Relaxed crystal structures

PrCo4B (P6/mmm), relaxed in PBE:
{"group": "P6/mmm", "cell": {"a": 5.125, "c": 6.821}, "sites": [["Pr", "1a", 0, 0, 0], ["Pr", "1b", 0, 0, 0.5], ["Co", "2c", "1/3", "2/3", 0], ["Co", "6i", 0.5, 0, 0.29], ["B", "2d", "1/3", "2/3", 0.5]]}

Hf2MnCo3 (R-3m), relaxed in PBE:
{"group": "R-3m", "cell": {"a": 4.965, "c": 11.7}, "sites": [["Hf", "6c", 0, 0, 0.3733], ["Mn", "3a", 0, 0, 0], ["Co", "9d", 0.5, 0, 0.5]]}

MgHfCo4 (F-43m), relaxed in PBE:
{"group": "F-43m", "cell": {"a": 6.832}, "sites": [["Hf", "4a", 0, 0, 0], ["Mg", "4c", 0.25, 0.25, 0.25], ["Co", "16e", 0.6248, 0.6248, 0.6248]]}

MgHfCo4 (F-43m), no spin, relaxed in PBE:
{"group": "F-43m", "cell": {"a": 6.785}, "sites": [["Hf", "4a", 0, 0, 0], ["Mg", "4c", 0.25, 0.25, 0.25], ["Co", "16e", 0.6245, 0.6245, 0.6245]]}

MgZrCo4 (F-43m), relaxed in PBE:
{"group": "F-43m", "cell": {"a": 6.852}, "sites": [["Zr", "4a", 0, 0, 0], ["Mg", "4c", 0.25, 0.25, 0.25], ["Co", "16e", 0.6247, 0.6247, 0.6247]]}

LiZrCo4 (F-43m), relaxed in PBE:
{"group": "F-43m", "cell": {"a": 6.784}, "sites": [["Zr", "4a", 0, 0, 0], ["Li", "4c", 0.25, 0.25, 0.25], ["Co", "16e", 0.6247, 0.6247, 0.6247]]}
